Relaxed structures from a DFT study of interstitial F at the ⟨100⟩ edge dislocation in W (Im-3m)

They can include metastable forms and reference structures, such as a clean host or a free molecule. Learned potentials proposed many of the starting structures, and made any amorphous part.

The defect in the dipole's cell (FW588), relaxed in PBEsol with the first 378 atoms held:
589
Lattice="33.445 0 0 0.0809 31.2054 2.2307 0 0 8.9226" pbc="T T T"
W 2.45 0.112 2.232
W 5.795 0.27 2.232
W 12.425 0.322 2.232
W 9.115 0.389 2.233
W 30.802 2.045 2.232
W 17.658 2.068 2.232
W 0.664 2.185 2.232
W 3.999 2.333 2.232
W 14.274 2.309 2.232
W 7.396 2.539 2.232
W 10.779 2.627 2.232
W 22.636 4.068 2.231
W 25.859 4.076 2.231
W 19.402 4.161 2.232
W 29.096 4.163 2.231
W 16.137 4.323 2.232
W 32.348 4.284 2.231
W 2.171 4.414 2.232
W 12.809 4.541 2.233
W 5.481 4.56 2.232
W 8.957 4.834 2.232
W 21.084 6.326 2.231
W 24.266 6.288 2.231
W 27.449 6.329 2.231
W 17.896 6.437 2.232
W 30.641 6.422 2.231
W 0.392 6.541 2.232
W 14.69 6.59 2.232
W 3.595 6.667 2.232
W 11.393 6.681 2.233
W 6.807 6.814 2.232
W 22.718 8.534 2.231
W 25.854 8.534 2.232
W 19.59 8.608 2.232
W 28.993 8.598 2.231
W 16.487 8.743 2.232
W 32.126 8.707 2.232
W 1.792 8.837 2.232
W 13.454 8.913 2.232
W 4.85 8.987 2.232
W 7.802 9.185 2.233
W 10.563 9.183 2.232
W 21.205 10.814 2.231
W 24.3 10.77 2.231
W 27.401 10.803 2.231
W 18.135 10.932 2.232
W 30.495 10.9 2.231
W 0.12 11.032 2.232
W 15.109 11.109 2.232
W 3.159 11.185 2.232
W 12.132 11.34 2.232
W 6.156 11.366 2.233
W 9.147 11.52 2.232
W 25.846 13.027 2.231
W 19.71 13.134 2.232
W 28.918 13.105 2.231
W 31.969 13.237 2.232
W 16.683 13.304 2.232
W 1.557 13.392 2.232
W 13.679 13.516 2.232
W 4.576 13.559 2.232
W 7.603 13.698 2.233
W 10.657 13.694 2.232
W 33.437 15.603 2.232
W 15.21 15.702 2.232
W 3.022 15.76 2.233
W 6.063 15.893 2.233
W 9.124 15.944 2.233
W 12.184 15.875 2.233
W 1.46 17.969 2.232
W 4.512 18.101 2.233
W 13.72 18.072 2.232
W 7.584 18.179 2.233
W 10.661 18.172 2.233
W 2.935 20.306 2.233
W 6.028 20.403 2.233
W 9.13 20.437 2.233
W 12.224 20.392 2.233
W 1.303 22.499 2.233
W 4.436 22.608 2.233
W 7.576 22.673 2.232
W 10.712 22.672 2.233
W 2.789 24.784 2.233
W 5.981 24.877 2.233
W 9.164 24.918 2.233
W 12.345 24.88 2.233
W 1.082 26.922 2.233
W 4.334 27.044 2.233
W 7.571 27.131 2.233
W 10.794 27.138 2.233
W 2.628 29.161 2.232
W 5.926 29.295 2.233
W 12.462 29.318 2.232
W 9.198 29.371 2.233
W 0.782 0.036 4.463
W 4.119 0.189 4.463
W 14.101 0.205 4.463
W 7.46 0.346 4.463
W 10.766 0.388 4.463
W 29.15 1.976 4.462
W 32.454 2.115 4.462
W 15.971 2.182 4.463
W 2.324 2.257 4.463
W 5.684 2.424 4.463
W 12.457 2.529 4.462
W 9.075 2.605 4.463
W 21.022 4.102 4.462
W 24.245 4.059 4.462
W 27.475 4.113 4.462
W 17.77 4.238 4.462
W 30.719 4.221 4.462
W 0.532 4.348 4.462
W 14.488 4.428 4.463
W 3.808 4.481 4.462
W 7.179 4.674 4.463
W 10.594 4.912 4.462
W 22.674 6.297 4.462
W 25.855 6.3 4.462
W 19.489 6.374 4.462
W 29.042 6.37 4.462
W 16.29 6.512 4.463
W 32.237 6.48 4.462
W 1.988 6.603 4.462
W 5.187 6.731 4.463
W 13.061 6.655 4.463
W 8.479 6.904 4.462
W 24.284 8.525 4.462
W 21.151 8.563 4.462
W 27.423 8.559 4.462
W 30.56 8.65 4.462
W 18.032 8.67 4.462
W 0.24 8.77 4.463
W 14.951 8.826 4.463
W 3.329 8.908 4.463
W 11.968 9.009 4.462
W 6.335 9.067 4.464
W 9.197 9.36 4.463
W 22.75 10.782 4.462
W 25.85 10.777 4.462
W 28.95 10.845 4.462
W 19.666 10.865 4.462
W 16.614 11.014 4.463
W 32.033 10.962 4.462
W 1.644 11.107 4.463
W 13.614 11.212 4.463
W 4.661 11.273 4.463
W 7.637 11.475 4.463
W 10.658 11.481 4.463
W 27.384 13.057 4.462
W 18.192 13.211 4.462
W 30.446 13.166 4.462
W 0.043 13.313 4.463
W 15.179 13.408 4.463
W 3.068 13.475 4.463
W 6.085 13.639 4.463
W 12.176 13.619 4.463
W 9.13 13.722 4.463
W 31.923 15.524 4.463
W 1.507 15.683 4.463
W 4.54 15.831 4.463
W 13.7 15.797 4.463
W 7.59 15.933 4.464
W 10.656 15.926 4.463
W 33.387 17.894 4.463
W 2.984 18.04 4.463
W 12.194 18.133 4.463
W 6.046 18.15 4.464
W 9.123 18.187 4.464
W 1.396 20.244 4.463
W 4.48 20.361 4.463
W 7.579 20.429 4.463
W 10.68 20.424 4.464
W 2.869 22.557 4.463
W 6.007 22.647 4.463
W 12.279 22.643 4.463
W 9.146 22.681 4.463
W 1.193 24.726 4.463
W 4.387 24.836 4.464
W 7.574 24.906 4.463
W 10.756 24.91 4.463
W 2.711 26.986 4.463
W 5.955 27.093 4.463
W 9.185 27.148 4.463
W 12.408 27.104 4.463
W 0.975 29.091 4.463
W 4.28 29.231 4.463
W 7.566 29.345 4.463
W 10.829 29.363 4.463
W 32.647 31.17 4.463
W 2.45 0.112 6.693
W 5.795 0.27 6.694
W 12.425 0.322 6.694
W 9.115 0.389 6.694
W 30.802 2.045 6.693
W 17.658 2.068 6.693
W 0.664 2.185 6.693
W 3.999 2.333 6.693
W 14.274 2.309 6.694
W 7.396 2.539 6.694
W 10.779 2.627 6.694
W 22.636 4.068 6.693
W 25.859 4.076 6.693
W 19.402 4.161 6.693
W 29.096 4.163 6.693
W 16.137 4.323 6.693
W 32.348 4.284 6.693
W 2.171 4.414 6.693
W 12.809 4.541 6.694
W 5.481 4.56 6.694
W 8.957 4.834 6.694
W 21.084 6.326 6.693
W 24.266 6.288 6.693
W 27.449 6.329 6.693
W 17.896 6.437 6.693
W 30.641 6.422 6.693
W 0.392 6.541 6.693
W 14.69 6.59 6.693
W 3.595 6.667 6.693
W 11.393 6.681 6.694
W 6.807 6.814 6.693
W 22.718 8.534 6.693
W 25.854 8.534 6.693
W 19.59 8.608 6.693
W 28.993 8.598 6.693
W 16.487 8.743 6.693
W 32.126 8.707 6.693
W 1.792 8.837 6.693
W 13.454 8.913 6.693
W 4.85 8.987 6.694
W 7.802 9.185 6.694
W 10.563 9.183 6.694
W 21.205 10.814 6.693
W 24.3 10.77 6.692
W 27.401 10.803 6.693
W 18.135 10.932 6.693
W 30.495 10.9 6.693
W 0.12 11.032 6.693
W 15.109 11.109 6.693
W 3.159 11.185 6.693
W 12.132 11.34 6.693
W 6.156 11.366 6.694
W 9.147 11.52 6.694
W 25.846 13.027 6.693
W 19.71 13.134 6.693
W 28.918 13.105 6.693
W 31.969 13.237 6.693
W 16.683 13.304 6.693
W 1.557 13.392 6.693
W 13.679 13.516 6.694
W 4.576 13.559 6.694
W 7.603 13.698 6.694
W 10.657 13.694 6.694
W 33.437 15.603 6.694
W 15.21 15.702 6.693
W 3.022 15.76 6.694
W 6.063 15.893 6.694
W 9.124 15.944 6.694
W 12.184 15.875 6.694
W 1.46 17.969 6.694
W 4.512 18.101 6.694
W 13.72 18.072 6.694
W 7.584 18.179 6.694
W 10.661 18.172 6.694
W 2.935 20.306 6.694
W 6.028 20.403 6.694
W 9.13 20.437 6.694
W 12.224 20.392 6.694
W 1.303 22.499 6.694
W 4.436 22.608 6.694
W 7.576 22.673 6.694
W 10.712 22.672 6.694
W 2.789 24.784 6.694
W 5.981 24.877 6.694
W 9.164 24.918 6.694
W 12.345 24.88 6.694
W 1.082 26.922 6.694
W 4.334 27.044 6.694
W 7.571 27.131 6.694
W 10.794 27.138 6.694
W 2.628 29.161 6.694
W 5.926 29.295 6.694
W 12.462 29.318 6.694
W 9.198 29.371 6.694
W 0.782 0.036 8.924
W 4.119 0.189 8.924
W 14.101 0.205 8.925
W 7.46 0.346 8.925
W 10.766 0.388 8.925
W 29.15 1.976 8.924
W 32.454 2.115 8.924
W 15.971 2.182 8.924
W 2.324 2.257 8.924
W 5.684 2.424 8.925
W 12.457 2.529 8.924
W 9.075 2.605 8.925
W 21.022 4.102 8.924
W 24.245 4.059 8.924
W 27.475 4.113 8.924
W 17.77 4.238 8.924
W 30.719 4.221 8.924
W 0.532 4.348 8.924
W 14.488 4.428 8.925
W 3.808 4.481 8.924
W 7.179 4.674 8.924
W 10.594 4.912 8.924
W 22.674 6.297 8.924
W 25.855 6.3 8.924
W 19.489 6.374 8.924
W 29.042 6.37 8.923
W 16.29 6.512 8.924
W 32.237 6.48 8.924
W 1.988 6.603 8.924
W 5.187 6.731 8.925
W 13.061 6.655 8.925
W 8.479 6.904 8.924
W 24.284 8.525 8.924
W 21.151 8.563 8.924
W 27.423 8.559 8.924
W 30.56 8.65 8.924
W 18.032 8.67 8.924
W 0.24 8.77 8.924
W 14.951 8.826 8.924
W 3.329 8.908 8.924
W 11.968 9.009 8.924
W 6.335 9.067 8.925
W 9.196 9.36 8.925
W 22.75 10.782 8.924
W 25.85 10.777 8.924
W 28.95 10.845 8.924
W 19.666 10.865 8.924
W 16.614 11.014 8.925
W 32.033 10.962 8.924
W 1.644 11.107 8.925
W 13.614 11.212 8.924
W 4.661 11.273 8.925
W 7.637 11.475 8.925
W 10.658 11.481 8.925
W 27.384 13.057 8.924
W 18.192 13.211 8.924
W 30.446 13.166 8.924
W 0.043 13.313 8.925
W 15.179 13.408 8.924
W 3.068 13.475 8.924
W 6.085 13.639 8.925
W 12.176 13.619 8.925
W 9.13 13.722 8.925
W 31.923 15.524 8.924
W 1.507 15.683 8.924
W 4.54 15.831 8.924
W 13.7 15.797 8.924
W 7.59 15.933 8.924
W 10.656 15.926 8.924
W 33.387 17.894 8.923
W 2.984 18.04 8.924
W 12.194 18.133 8.924
W 6.046 18.15 8.924
W 9.123 18.187 8.924
W 1.396 20.244 8.924
W 4.48 20.361 8.924
W 7.579 20.429 8.924
W 10.68 20.424 8.924
W 2.869 22.557 8.924
W 6.007 22.647 8.924
W 12.279 22.643 8.924
W 9.146 22.681 8.924
W 1.193 24.726 8.924
W 4.387 24.836 8.924
W 7.574 24.906 8.924
W 10.756 24.91 8.924
W 2.711 26.986 8.924
W 5.955 27.093 8.924
W 9.185 27.148 8.924
W 12.408 27.104 8.924
W 0.975 29.091 8.924
W 4.28 29.231 8.924
W 7.566 29.345 8.924
W 10.829 29.363 8.924
W 32.647 31.17 8.924
W 15.818 0.066 2.231
W 24.233 1.837 2.232
W 20.967 1.892 2.231
W 27.505 1.913 2.231
W 22.77 13.033 2.231
W 21.246 15.328 2.232
W 24.306 15.262 2.231
W 27.367 15.314 2.231
W 30.408 15.446 2.232
W 18.219 15.499 2.232
W 22.774 17.51 2.232
W 25.827 17.512 2.23
W 28.853 17.648 2.232
W 19.747 17.682 2.232
W 31.873 17.814 2.232
W 16.743 17.897 2.232
W 24.284 19.692 2.227
W 21.291 19.846 2.235
W 27.275 19.844 2.232
W 30.274 20.019 2.233
W 18.311 20.087 2.232
W 33.311 20.173 2.233
W 15.29 20.273 2.231
W 22.851 21.996 2.232
W 25.631 22.034 2.242
W 28.589 22.216 2.238
W 19.954 22.28 2.231
W 31.643 22.368 2.235
W 16.931 22.46 2.228
W 13.835 22.598 2.231
W 22.014 24.481 2.211
W 29.851 24.538 2.24
W 18.725 24.613 2.215
W 33.042 24.666 2.234
W 15.528 24.77 2.229
W 24.376 26.371 2.209
W 20.638 26.655 2.235
W 27.977 26.658 2.243
W 31.266 26.794 2.235
W 17.291 26.884 2.225
W 14.026 27.046 2.231
W 22.643 28.598 2.245
W 26.022 28.658 2.23
W 19.163 28.896 2.229
W 29.443 28.881 2.236
W 32.768 29.023 2.233
W 15.771 29.139 2.23
W 24.315 30.821 2.232
W 21.002 30.893 2.234
W 27.633 30.935 2.234
W 17.609 31.143 2.23
W 30.982 31.098 2.233
W 26.668 24.4 2.266
W 20.33 24.547 4.427
W 22.601 1.847 4.462
W 25.864 1.862 4.462
W 19.316 1.971 4.462
W 24.308 13.018 4.462
W 21.236 13.071 4.462
W 22.774 15.278 4.462
W 25.84 15.273 4.461
W 19.729 15.405 4.462
W 28.89 15.374 4.462
W 16.714 15.601 4.463
W 24.299 17.485 4.46
W 21.252 17.58 4.462
W 27.344 17.568 4.461
W 30.363 17.731 4.463
W 18.247 17.792 4.462
W 15.235 17.993 4.462
W 22.771 19.719 4.462
W 25.789 19.734 4.461
W 28.771 19.932 4.463
W 19.807 19.983 4.462
W 31.788 20.098 4.463
W 16.808 20.188 4.462
W 13.761 20.341 4.462
W 24.231 21.862 4.468
W 27.106 22.136 4.465
W 21.441 22.184 4.452
W 30.11 22.296 4.467
W 18.462 22.372 4.458
W 33.193 22.436 4.463
W 15.39 22.535 4.46
W 24.973 24.321 4.481
W 28.261 24.474 4.478
W 31.451 24.603 4.466
W 17.127 24.693 4.457
W 13.937 24.834 4.461
W 22.843 26.282 4.495
W 26.262 26.539 4.46
W 29.634 26.729 4.469
W 18.926 26.785 4.451
W 32.902 26.859 4.464
W 15.657 26.97 4.46
W 24.352 28.605 4.46
W 20.963 28.686 4.465
W 27.751 28.785 4.464
W 17.453 29.029 4.458
W 31.11 28.953 4.465
W 14.111 29.238 4.462
W 22.661 30.831 4.461
W 25.97 30.861 4.461
W 19.324 31.007 4.46
W 29.311 31.02 4.463
W 21.957 24.563 6.509
W 15.821 0.064 6.694
W 24.234 1.838 6.693
W 20.967 1.893 6.693
W 27.505 1.912 6.693
W 22.77 13.032 6.693
W 21.246 15.327 6.692
W 24.307 15.261 6.692
W 27.367 15.313 6.692
W 30.408 15.446 6.693
W 18.218 15.499 6.693
W 22.772 17.508 6.692
W 25.828 17.506 6.692
W 28.855 17.646 6.693
W 19.744 17.677 6.694
W 31.873 17.813 6.694
W 16.743 17.898 6.692
W 24.283 19.679 6.692
W 21.285 19.84 6.691
W 27.279 19.835 6.694
W 30.274 20.019 6.695
W 18.312 20.09 6.692
W 33.311 20.173 6.694
W 15.29 20.273 6.692
W 22.846 21.948 6.66
W 25.662 21.982 6.685
W 28.595 22.217 6.699
W 19.966 22.289 6.694
W 31.645 22.368 6.696
W 16.934 22.461 6.688
W 13.836 22.599 6.692
W 26.651 24.388 6.703
W 29.851 24.538 6.699
W 18.723 24.616 6.682
W 33.042 24.666 6.695
W 15.528 24.77 6.69
W 24.509 26.406 6.727
W 27.967 26.649 6.696
W 20.593 26.681 6.669
W 31.265 26.794 6.696
W 17.29 26.887 6.691
W 14.025 27.047 6.693
W 22.653 28.601 6.673
W 26.034 28.671 6.696
W 19.141 28.911 6.692
W 29.438 28.879 6.693
W 32.768 29.023 6.694
W 15.769 29.14 6.693
W 24.314 30.822 6.693
W 21 30.895 6.689
W 27.637 30.94 6.692
W 17.603 31.146 6.692
W 30.982 31.097 6.693
F 23.446 23.701 7.839
W 22.602 1.847 8.923
W 25.865 1.861 8.923
W 19.317 1.971 8.924
W 24.307 13.018 8.923
W 21.236 13.071 8.924
W 22.774 15.278 8.924
W 25.84 15.273 8.923
W 19.729 15.403 8.924
W 28.89 15.375 8.924
W 16.713 15.6 8.924
W 24.301 17.484 8.923
W 21.251 17.577 8.924
W 27.345 17.567 8.923
W 30.363 17.732 8.925
W 18.245 17.789 8.923
W 15.235 17.993 8.924
W 22.772 19.713 8.925
W 25.79 19.741 8.922
W 28.772 19.931 8.925
W 19.8 19.971 8.924
W 31.788 20.099 8.925
W 16.807 20.188 8.922
W 13.76 20.341 8.923
W 24.227 21.854 8.936
W 27.103 22.14 8.928
W 30.11 22.296 8.929
W 18.454 22.375 8.916
W 33.194 22.436 8.925
W 15.389 22.537 8.922
W 20.354 24.528 8.911
W 28.275 24.474 8.936
W 31.452 24.603 8.927
W 17.132 24.695 8.917
W 13.938 24.835 8.923
W 22.664 26.429 8.895
W 26.311 26.561 8.938
W 29.635 26.73 8.927
W 18.957 26.776 8.921
W 32.903 26.86 8.925
W 15.66 26.97 8.922
W 24.336 28.607 8.928
W 20.957 28.704 8.919
W 27.764 28.798 8.925
W 17.459 29.025 8.925
W 31.112 28.954 8.925
W 14.111 29.238 8.924
W 22.661 30.83 8.922
W 25.97 30.861 8.925
W 19.324 31.008 8.925
W 29.315 31.022 8.925
W 21.398 22.103 8.951
W 25.135 24.331 9.037
